Relaxed structures from a DFT study of S substituting for Al at the Σ5 (310)[001] symmetric tilt grain boundary in CsCl-type RhAl

They can include metastable forms and reference structures, such as a clean host or a free molecule. Learned potentials proposed many of the starting structures, and made any amorphous part.

A periodic cell (Al77Rh78S), relaxed in r2SCAN with the first 24 atoms held:
156
Lattice="8.9356 0 0 0 9.419 0 0 0 25.4271" pbc="T T T"
Rh 0 4.357 0
Rh 2.979 4.357 0
Rh 5.957 4.357 0
Al 1.489 8.92 0
Al 4.468 8.92 0
Al 7.446 8.92 0
Rh 0 1.324 1.293
Rh 2.979 1.324 1.293
Rh 5.957 1.324 1.293
Al 1.489 6.071 1.302
Al 4.468 6.071 1.302
Al 7.446 6.071 1.302
Al 1.489 3.238 1.938
Al 4.468 3.238 1.938
Al 7.446 3.238 1.938
Al 1.489 3.238 23.49
Al 4.468 3.238 23.49
Al 7.446 3.238 23.49
Rh 0 1.324 24.134
Rh 2.979 1.324 24.134
Rh 5.957 1.324 24.134
Al 1.489 6.071 24.125
Al 4.468 6.071 24.125
Al 7.446 6.071 24.125
Rh -0.001 7.963 2.08
Rh 2.978 7.962 2.079
Rh 5.957 7.961 2.074
Al 1.489 0.447 3.059
Al 4.466 0.446 3.058
Al 7.447 0.446 3.058
Rh 2.978 5.1 3.054
Rh 5.957 5.101 3.057
Rh 8.935 5.101 3.054
Rh 2.978 2.349 4.023
Rh 5.956 2.347 4.025
Rh 8.935 2.349 4.023
Al 1.489 7.058 3.968
Al 4.467 7.057 3.967
Al 7.446 7.058 3.967
Al 1.489 4.199 4.948
Al 4.469 4.198 4.949
Al 7.444 4.198 4.95
Rh -0.001 8.935 4.962
Rh 2.977 8.935 4.961
Rh 5.956 8.931 4.953
Rh 2.979 6.106 5.848
Rh 8.933 6.106 5.848
Al 1.488 1.413 5.881
Al 4.466 1.411 5.883
Al 7.446 1.411 5.883
Rh 5.956 6.108 5.856
Al 1.488 7.995 6.836
Al 4.467 7.997 6.837
Al 7.445 7.997 6.837
Rh 2.979 3.296 6.854
Rh 5.956 3.294 6.861
Rh 8.933 3.296 6.854
Rh 0.002 0.476 7.775
Rh 2.974 0.475 7.774
Rh 5.956 0.473 7.766
Al 1.488 5.206 7.75
Al 4.469 5.203 7.758
Al 7.442 5.203 7.758
Al 1.488 2.362 8.742
Rh 2.977 7.053 8.672
Rh 5.955 7.057 8.689
Rh 8.933 7.053 8.672
Al 4.463 2.342 8.762
Al 7.447 2.342 8.763
Rh 0.001 4.309 9.649
Rh 2.974 4.311 9.648
Rh 5.955 4.302 9.659
Al 1.488 8.912 9.686
Al 4.464 8.959 9.665
Al 7.445 8.959 9.665
Rh 0.013 1.419 10.621
Rh 2.962 1.42 10.619
Rh 5.955 1.452 10.667
Al 4.46 6.176 10.748
Al 7.449 6.175 10.748
Al 1.487 6.194 10.757
Al 4.461 3.358 11.413
Al 7.449 3.357 11.413
Al 1.489 3.465 11.429
Rh 3.01 8.045 11.44
Rh 8.898 8.044 11.439
Rh 5.954 8.075 11.423
Al 4.475 0.441 12.715
Al 7.438 0.44 12.714
S 1.491 1.504 12.714
Rh 3 5.125 12.715
Rh 5.955 5.101 12.716
Rh 8.91 5.123 12.715
Al 4.462 3.36 14.017
Al 7.451 3.36 14.017
Al 1.489 3.466 14.001
Rh 3.015 8.046 13.988
Rh 8.903 8.046 13.986
Rh 5.958 8.076 14.004
Al 1.489 6.197 14.673
Al 4.464 6.178 14.681
Al 7.451 6.179 14.681
Rh 0.014 1.422 14.809
Rh 2.964 1.422 14.808
Rh 5.957 1.454 14.761
Al 1.489 8.914 15.741
Rh 0.002 4.312 15.781
Rh 2.975 4.312 15.781
Rh 5.957 4.304 15.77
Al 4.467 8.961 15.762
Al 7.448 8.961 15.761
Al 4.465 2.345 16.666
Al 7.449 2.345 16.666
Al 1.489 2.365 16.686
Rh 5.957 7.061 16.739
Rh 0 7.056 16.756
Rh 2.98 7.056 16.756
Rh 0.003 0.479 17.653
Rh 2.975 0.478 17.654
Rh 5.957 0.477 17.661
Al 1.489 5.209 17.678
Al 4.47 5.206 17.67
Al 7.443 5.206 17.67
Rh 2.98 3.299 18.574
Rh 5.957 3.297 18.566
Rh 8.934 3.299 18.574
Al 1.489 7.997 18.591
Al 4.468 7.999 18.591
Al 7.446 7.999 18.59
Al 1.489 1.416 19.547
Al 4.466 1.414 19.545
Al 7.447 1.414 19.545
Rh 2.98 6.109 19.58
Rh 5.956 6.111 19.572
Rh 8.933 6.109 19.58
Al 1.489 4.2 20.48
Al 4.469 4.2 20.478
Al 7.444 4.2 20.478
Rh -0.001 8.937 20.466
Rh 2.978 8.937 20.466
Rh 5.956 8.933 20.474
Rh 5.957 2.348 21.402
Rh 2.978 2.35 21.404
Rh 8.935 2.35 21.404
Al 1.489 7.058 21.459
Al 4.468 7.058 21.461
Al 7.446 7.058 21.46
Al 1.489 0.449 22.368
Al 4.466 0.448 22.369
Al 7.447 0.448 22.369
Rh 0 5.102 22.374
Rh 2.979 5.102 22.373
Rh 5.957 5.102 22.371
Rh 0 7.963 23.347
Rh 2.978 7.963 23.348
Rh 5.957 7.962 23.353

A slab (Al77Rh78S), relaxed in r2SCAN with the first 24 atoms held:
156
Lattice="8.9356 0 0 0 9.419 0 0 0 38.47" pbc="T T F"
Al 1.491 3.22 15.878
Al 4.47 3.22 15.878
Al 7.448 3.22 15.878
Rh 0.002 1.298 16.538
Rh 2.98 1.298 16.538
Rh 5.959 1.298 16.538
Al 1.491 6.065 16.52
Al 4.47 6.065 16.52
Al 7.448 6.065 16.52
Rh 0.002 4.334 17.822
Rh 2.98 4.334 17.822
Rh 5.959 4.334 17.822
Al 1.491 8.882 17.813
Al 4.47 8.882 17.813
Al 7.448 8.882 17.813
Rh 0.002 1.294 19.109
Rh 2.98 1.294 19.109
Rh 5.959 1.294 19.109
Al 1.491 6.041 19.126
Al 4.47 6.041 19.126
Al 7.448 6.041 19.126
Al 1.491 3.213 19.758
Al 4.47 3.213 19.758
Al 7.448 3.213 19.758
S 6.506 3.305 5.941
Al 4.363 3.204 6.473
Al 1.474 3.177 6.566
Rh 2.988 1.377 7.345
Rh 8.92 1.349 7.367
Rh 6.028 1.41 7.384
Al 1.464 8.913 8.129
Al 4.506 8.917 8.129
Al 7.427 8.881 8.143
Rh 0.004 4.247 8.25
Rh 2.985 4.241 8.196
Rh 6.028 4.2 8.212
Al 1.477 2.369 9.124
Al 4.488 2.384 9.112
Al 7.476 2.384 9.123
Rh 2.98 7.119 9.122
Rh 5.954 7.102 9.141
Rh 8.929 7.115 9.141
Al 1.481 5.227 9.972
Al 4.484 5.218 9.964
Al 7.44 5.231 10.011
Rh 2.98 0.492 10.086
Rh 5.956 0.475 10.09
Rh 8.932 0.482 10.104
Al 1.493 7.982 10.946
Al 4.464 7.978 10.946
Rh 0.001 3.307 11.026
Rh 2.979 3.31 11.002
Rh 5.957 3.319 11.013
Al 7.444 7.977 10.957
Al 1.49 1.413 11.943
Al 4.471 1.416 11.939
Al 7.442 1.416 11.945
Rh 0.003 6.096 11.982
Rh 2.981 6.096 11.968
Rh 5.955 6.097 11.989
Al 1.495 4.205 12.873
Al 4.465 4.205 12.872
Al 7.447 4.206 12.881
Rh 0 8.923 12.863
Rh 2.98 8.925 12.861
Rh 5.955 8.925 12.861
Rh 0.001 2.344 13.822
Rh 2.98 2.342 13.819
Rh 5.956 2.346 13.818
Al 1.493 7.048 13.833
Al 4.465 7.047 13.835
Al 7.448 7.048 13.836
Al 1.49 0.436 14.752
Al 4.47 0.436 14.753
Al 7.446 0.437 14.751
Rh 0.003 5.091 14.784
Rh 2.98 5.091 14.781
Rh 5.957 5.09 14.786
Rh 0.002 7.951 15.736
Rh 2.979 7.952 15.739
Rh 5.958 7.951 15.732
Rh 0.001 7.935 19.903
Rh 2.979 7.935 19.903
Rh 5.958 7.935 19.904
Al 1.49 0.422 20.874
Al 4.469 0.422 20.874
Al 7.447 0.422 20.874
Rh 0.001 5.08 20.886
Rh 2.98 5.08 20.886
Rh 5.958 5.08 20.888
Rh 0.001 2.324 21.837
Rh 2.979 2.324 21.837
Rh 5.958 2.324 21.838
Al 1.49 7.03 21.795
Al 4.469 7.029 21.795
Al 7.447 7.03 21.795
Al 1.49 4.177 22.772
Al 4.469 4.177 22.772
Al 7.447 4.177 22.772
Rh 0.001 8.911 22.781
Rh 2.979 8.911 22.781
Rh 5.958 8.912 22.782
Al 1.49 1.393 23.691
Al 4.468 1.393 23.691
Al 7.447 1.393 23.691
Rh 0.001 6.088 23.698
Rh 2.979 6.088 23.698
Rh 5.958 6.088 23.699
Al 1.49 7.98 24.649
Al 4.468 7.98 24.65
Al 7.447 7.98 24.65
Rh 0.001 3.265 24.662
Rh 2.979 3.265 24.662
Rh 5.958 3.265 24.663
Rh 0 0.463 25.596
Rh 2.979 0.463 25.596
Rh 5.957 0.463 25.597
Al 1.489 5.156 25.598
Al 4.468 5.156 25.599
Al 7.447 5.156 25.599
Rh 0 7.053 26.519
Rh 2.978 7.053 26.519
Rh 5.957 7.053 26.519
Al 1.489 2.334 26.577
Al 4.468 2.334 26.577
Al 7.447 2.334 26.577
Rh 0 4.208 27.452
Rh 2.978 4.208 27.452
Rh 5.957 4.208 27.452
Al 1.489 8.973 27.482
Al 4.468 8.973 27.482
Al 7.446 8.973 27.482
Al 1.489 6.109 28.411
Al 4.467 6.109 28.411
Al 7.446 6.109 28.412
Rh 0 1.453 28.513
Rh 2.979 1.453 28.513
Rh 5.957 1.453 28.513
Rh 0 8.023 29.275
Rh 2.978 8.023 29.275
Rh 5.957 8.023 29.275
Al 1.489 3.333 29.484
Al 4.467 3.333 29.484
Al 7.446 3.333 29.484
Rh 2.978 5.227 30.193
Rh 5.956 5.227 30.193
Rh 8.935 5.227 30.193
Al 1.489 0.417 30.345
Al 4.468 0.417 30.345
Al 7.446 0.417 30.345
Al 1.489 6.966 31.218
Al 4.467 6.966 31.218
Al 7.446 6.966 31.218
Rh -0.001 8.771 31.983
Rh 2.978 8.772 31.983
Rh 5.957 8.772 31.983

A slab (Al77Rh78S), relaxed in r2SCAN with the first 24 atoms held:
156
Lattice="8.9356 0 0 0 9.419 0 0 0 38.47" pbc="T T F"
Al 1.491 3.22 15.878
Al 4.47 3.22 15.878
Al 7.448 3.22 15.878
Rh 0.002 1.298 16.538
Rh 2.98 1.298 16.538
Rh 5.959 1.298 16.538
Al 1.491 6.065 16.52
Al 4.47 6.065 16.52
Al 7.448 6.065 16.52
Rh 0.002 4.334 17.822
Rh 2.98 4.334 17.822
Rh 5.959 4.334 17.822
Al 1.491 8.882 17.813
Al 4.47 8.882 17.813
Al 7.448 8.882 17.813
Rh 0.002 1.294 19.109
Rh 2.98 1.294 19.109
Rh 5.959 1.294 19.109
Al 1.491 6.041 19.126
Al 4.47 6.041 19.126
Al 7.448 6.041 19.126
Al 1.491 3.213 19.758
Al 4.47 3.213 19.758
Al 7.448 3.213 19.758
S 7.448 3.158 6.439
Al 1.562 3.183 6.54
Al 4.398 3.183 6.54
Rh 6.017 1.439 7.334
Rh 8.879 1.44 7.333
Rh 2.98 1.348 7.362
Al 1.455 8.89 8.107
Al 4.505 8.891 8.107
Al 7.448 8.882 8.122
Rh 6.007 4.21 8.165
Rh 8.889 4.211 8.165
Rh 2.98 4.253 8.217
Al 1.474 2.375 9.13
Al 4.487 2.375 9.13
Rh 2.98 7.126 9.121
Rh 5.965 7.105 9.136
Rh 8.931 7.105 9.137
Al 7.448 2.371 9.169
Al 1.473 5.233 9.972
Al 4.487 5.233 9.971
Al 7.448 5.228 10.001
Rh 0.004 0.477 10.078
Rh 2.98 0.488 10.089
Rh 5.956 0.476 10.078
Al 1.496 7.975 10.944
Al 4.463 7.975 10.944
Rh 0.003 3.316 11.015
Rh 2.98 3.309 11.001
Rh 5.957 3.316 11.014
Al 7.448 7.975 10.952
Al 1.489 1.411 11.94
Al 4.471 1.411 11.94
Al 7.448 1.41 11.944
Rh 0.002 6.093 11.984
Rh 2.98 6.091 11.969
Rh 5.958 6.093 11.984
Al 1.495 4.204 12.876
Al 4.465 4.204 12.876
Al 7.448 4.204 12.883
Rh 0.002 8.922 12.855
Rh 2.98 8.922 12.861
Rh 5.958 8.922 12.855
Rh 0.003 2.342 13.819
Rh 2.98 2.34 13.816
Rh 5.957 2.342 13.818
Al 1.495 7.046 13.834
Al 4.465 7.046 13.834
Al 7.448 7.048 13.837
Al 1.489 0.434 14.752
Al 4.471 0.434 14.752
Al 7.448 0.435 14.751
Rh 0.002 5.09 14.786
Rh 2.98 5.089 14.783
Rh 5.958 5.089 14.786
Rh 0.003 7.95 15.734
Rh 2.981 7.951 15.739
Rh 5.958 7.95 15.733
Rh 0.001 7.934 19.903
Rh 2.979 7.934 19.902
Rh 5.958 7.935 19.904
Al 1.49 0.421 20.874
Al 4.47 0.421 20.873
Al 7.448 0.421 20.874
Rh 0.001 5.079 20.887
Rh 2.98 5.079 20.886
Rh 5.959 5.079 20.887
Rh 0.001 2.323 21.838
Rh 2.98 2.322 21.837
Rh 5.958 2.323 21.838
Al 1.491 7.028 21.795
Al 4.47 7.028 21.795
Al 7.448 7.028 21.795
Al 1.491 4.175 22.772
Al 4.47 4.175 22.772
Al 7.448 4.175 22.772
Rh 0.002 8.91 22.781
Rh 2.98 8.909 22.78
Rh 5.959 8.91 22.781
Al 1.491 1.391 23.69
Al 4.469 1.391 23.69
Al 7.448 1.391 23.69
Rh 0.002 6.085 23.698
Rh 2.98 6.085 23.697
Rh 5.959 6.085 23.698
Al 1.491 7.977 24.649
Al 4.47 7.977 24.649
Al 7.448 7.977 24.649
Rh 0.002 3.262 24.662
Rh 2.981 3.262 24.661
Rh 5.959 3.262 24.662
Rh 0.002 0.46 25.596
Rh 2.98 0.46 25.595
Rh 5.959 0.46 25.596
Al 1.491 5.153 25.598
Al 4.47 5.153 25.598
Al 7.448 5.153 25.598
Rh 0.002 7.05 26.519
Rh 2.98 7.05 26.518
Rh 5.959 7.05 26.519
Al 1.491 2.331 26.576
Al 4.47 2.331 26.576
Al 7.448 2.331 26.576
Rh 0.002 4.205 27.451
Rh 2.98 4.205 27.451
Rh 5.959 4.205 27.451
Al 1.491 8.97 27.481
Al 4.469 8.97 27.481
Al 7.448 8.97 27.481
Al 1.491 6.105 28.411
Al 4.469 6.105 28.411
Al 7.448 6.105 28.411
Rh 0.002 1.449 28.512
Rh 2.981 1.449 28.512
Rh 5.959 1.449 28.512
Rh 0.002 8.02 29.274
Rh 2.98 8.02 29.274
Rh 5.959 8.02 29.274
Al 1.491 3.329 29.484
Al 4.469 3.329 29.483
Al 7.448 3.329 29.484
Rh 0.001 5.223 30.193
Rh 2.98 5.223 30.193
Rh 5.958 5.223 30.193
Al 1.491 0.413 30.344
Al 4.47 0.413 30.344
Al 7.448 0.413 30.344
Al 1.491 6.962 31.217
Al 4.469 6.962 31.217
Al 7.448 6.962 31.217
Rh 0.002 8.768 31.982
Rh 2.98 8.768 31.982
Rh 5.959 8.768 31.982

A slab (Al77Rh78S), relaxed in r2SCAN with the first 24 atoms held:
156
Lattice="8.9356 0 0 0 9.419 0 0 0 38.47" pbc="T T F"
Al 1.491 3.22 15.878
Al 4.47 3.22 15.878
Al 7.448 3.22 15.878
Rh 0.002 1.298 16.538
Rh 2.98 1.298 16.538
Rh 5.959 1.298 16.538
Al 1.491 6.065 16.52
Al 4.47 6.065 16.52
Al 7.448 6.065 16.52
Rh 0.002 4.334 17.822
Rh 2.98 4.334 17.822
Rh 5.959 4.334 17.822
Al 1.491 8.882 17.813
Al 4.47 8.882 17.813
Al 7.448 8.882 17.813
Rh 0.002 1.294 19.109
Rh 2.98 1.294 19.109
Rh 5.959 1.294 19.109
Al 1.491 6.041 19.126
Al 4.47 6.041 19.126
Al 7.448 6.041 19.126
Al 1.491 3.213 19.758
Al 4.47 3.213 19.758
Al 7.448 3.213 19.758
Al 1.451 3.179 6.548
Al 4.508 3.179 6.549
Rh 2.98 1.376 7.342
Rh 5.963 1.346 7.378
Rh 8.933 1.347 7.377
Al 1.475 8.911 8.131
Al 4.484 8.91 8.131
Rh 0.012 4.253 8.245
Rh 2.979 4.251 8.189
Rh 5.949 4.253 8.244
Al 7.449 8.887 8.17
Al 7.449 2.412 9.045
Al 1.477 2.375 9.12
Al 4.483 2.374 9.12
Rh 0.005 7.1 9.138
Rh 2.981 7.111 9.122
Rh 5.956 7.1 9.138
Al 1.487 5.213 9.98
Al 4.474 5.213 9.979
Al 7.448 5.222 10.008
Rh 2.981 0.487 10.089
Rh 5.965 0.481 10.108
Rh 8.932 0.481 10.107
Al 1.494 7.981 10.945
Al 4.467 7.981 10.945
Rh 2.981 3.304 11.003
Rh 5.966 3.3 11.021
Rh 8.932 3.3 11.021
Al 7.449 7.978 10.954
Al 1.488 1.411 11.943
Al 4.472 1.411 11.942
Al 7.448 1.413 11.945
Rh 0.003 6.096 11.981
Rh 2.98 6.092 11.97
Rh 5.958 6.096 11.98
Al 1.491 4.201 12.869
Al 4.469 4.201 12.869
Al 7.448 4.201 12.876
Rh 0.003 8.92 12.866
Rh 2.98 8.921 12.864
Rh 5.958 8.919 12.867
Rh 0.003 2.343 13.824
Rh 2.98 2.341 13.819
Rh 5.957 2.343 13.824
Al 1.494 7.045 13.834
Al 4.466 7.045 13.834
Al 7.448 7.046 13.836
Al 1.49 0.435 14.752
Al 4.471 0.435 14.752
Al 7.448 0.436 14.752
Rh 0.002 5.09 14.782
Rh 2.98 5.088 14.782
Rh 5.958 5.09 14.782
Rh 0.003 7.95 15.736
Rh 5.958 7.95 15.736
Rh 2.981 7.951 15.74
Rh 0.001 7.935 19.904
Rh 2.98 7.934 19.901
Rh 5.958 7.935 19.904
Al 1.49 0.421 20.874
Al 4.47 0.421 20.873
Al 7.448 0.421 20.874
Rh 0.002 5.08 20.888
Rh 2.98 5.079 20.886
Rh 5.959 5.08 20.888
Rh 0.002 2.323 21.837
Rh 2.98 2.323 21.838
Rh 5.958 2.323 21.837
Al 1.491 7.028 21.796
Al 4.47 7.028 21.796
Al 7.448 7.029 21.796
Al 1.491 4.176 22.771
Al 4.47 4.176 22.771
Al 7.448 4.176 22.77
Rh 0.002 8.909 22.782
Rh 2.98 8.909 22.779
Rh 5.958 8.909 22.782
Al 1.491 1.39 23.689
Al 4.469 1.39 23.689
Al 7.448 1.389 23.688
Rh 0.002 6.086 23.701
Rh 2.981 6.085 23.7
Rh 5.96 6.086 23.702
Al 7.448 7.976 24.65
Rh 0.002 3.265 24.661
Rh 2.981 3.266 24.663
Rh 5.96 3.265 24.661
Al 1.493 7.975 24.651
Al 4.468 7.975 24.651
Rh 0.003 0.455 25.591
Rh 2.98 0.461 25.592
Rh 5.957 0.455 25.592
Al 1.488 5.155 25.602
Al 4.473 5.155 25.602
Al 7.448 5.154 25.602
Rh 0 7.046 26.525
Rh 2.98 7.048 26.527
Rh 5.961 7.046 26.525
Al 1.492 2.335 26.566
Al 4.469 2.335 26.566
Al 7.448 2.327 26.561
Rh 2.981 4.218 27.458
Rh 5.965 4.206 27.472
Rh 8.931 4.206 27.472
Al 1.499 8.966 27.475
Al 4.462 8.965 27.475
Al 7.448 8.966 27.481
Al 1.49 6.106 28.434
Al 4.47 6.106 28.435
Al 7.448 6.105 28.43
Rh 0.016 1.434 28.48
Rh 5.945 1.434 28.48
Rh 2.981 1.466 28.505
Rh 0.009 8.016 29.28
Rh 2.98 8.032 29.282
Rh 5.952 8.016 29.281
Al 7.448 3.233 29.432
Al 1.479 3.363 29.453
Al 4.482 3.363 29.453
Rh 2.98 5.23 30.219
Al 1.49 0.448 30.328
Al 4.47 0.448 30.328
Rh 6.017 5.27 30.304
Rh 8.88 5.27 30.304
Al 7.448 0.476 30.354
Al 1.482 7.002 31.234
Al 4.478 7.001 31.235
Al 7.448 7.101 31.238
S 7.449 3.791 31.616
Rh 0.021 8.848 31.992
Rh 2.98 8.812 31.976
Rh 5.939 8.848 31.992
